Relaxed point defects in Hf3ZrN (Cm)

Each is one defect in a periodic cell, named by the atoms that it adds and removes. Nearby atoms may have rearranged, and its site needn't be the most stable one. Unless it was free, the lattice is the bulk crystal's, which may come from another functional.

One interstitial N atom (Hf48N17Zr16), relaxed in r2SCAN with the lattice free:
81
Lattice="-10.3632 -6.4337 -0.0079 10.3568 -6.4233 0.0036 10.3317 -25.7051 11.3014" pbc="T T T"
Hf -0.002 -12.854 0
Hf -5.199 -9.638 0.008
Hf 5.184 -9.642 0.005
Hf 2.523 -4.903 0.9
Hf 2.546 -11.289 0.978
Hf -2.636 -11.221 0.982
Hf -2.633 -8.079 0.976
Hf 7.729 -8.064 0.989
Hf -7.795 -8.012 0.989
Hf 2.56 -8.029 0.997
Hf -2.626 -4.794 0.987
N 1.181 -6.439 1.845
N 1.181 -12.862 1.862
N 3.89 -12.85 1.891
N -3.999 -9.642 1.861
N -1.29 -9.644 1.883
N 6.365 -9.639 1.866
N 9.073 -9.63 1.886
N 3.891 -6.417 1.886
Hf -0.054 -14.466 2.71
Hf 5.132 -14.453 2.719
Hf -0.053 -11.252 2.709
Hf -5.245 -11.248 2.699
Hf 5.122 -11.243 2.71
Hf 10.305 -11.245 2.722
Hf -0.058 -8.039 2.709
Hf 5.131 -8.03 2.708
Hf 2.52 -19.279 3.663
Hf -2.659 -16.075 3.672
Hf 7.704 -16.075 3.678
Hf 2.521 -12.855 3.681
Zr 2.547 -16.062 3.83
Zr -2.638 -12.854 3.838
Zr 7.726 -12.852 3.841
Zr 2.545 -9.635 3.845
Zr 10.272 -22.488 5.639
Hf -0.004 -19.282 5.648
Zr 5.092 -19.271 5.637
Zr 15.457 -19.269 5.644
Zr 10.272 -16.056 5.649
Hf 5.171 -22.49 5.655
Hf 10.345 -19.268 5.667
Hf 5.176 -16.068 5.655
Hf 2.542 -24.136 6.618
Hf 7.715 -24.066 6.632
Hf -2.641 -20.925 6.63
Hf 7.716 -20.922 6.626
Hf 2.542 -20.849 6.626
Hf 12.895 -20.842 6.635
Hf 2.54 -17.702 6.633
Hf 7.728 -17.636 6.644
N 6.355 -28.923 7.513
N 1.171 -25.701 7.53
N 3.885 -25.719 7.523
N 11.537 -25.704 7.517
N -1.291 -22.507 7.529
N 6.356 -22.49 7.519
N 9.06 -22.498 7.527
N 3.886 -19.276 7.527
Hf 5.116 -27.317 8.356
Hf 10.29 -27.306 8.353
Hf -0.027 -24.083 8.435
Hf 5.11 -24.103 8.356
Hf 10.297 -24.098 8.359
Hf 15.478 -24.095 8.363
Hf 5.121 -20.879 8.359
Hf 10.276 -20.882 8.356
Hf 7.705 -28.914 9.327
Hf 2.516 -25.66 9.32
Hf 12.885 -25.698 9.328
Hf 7.7 -22.493 9.327
Zr 7.726 -32.126 9.485
Zr 2.535 -28.93 9.492
Zr 12.926 -28.935 9.488
Zr 7.719 -25.707 9.499
N 11.59 -30.573 10.329
Zr 10.24 -35.365 11.285
Zr 5.071 -32.137 11.288
Hf 10.33 -32.119 11.29
Zr 15.425 -32.129 11.289
Zr 10.253 -28.972 11.279
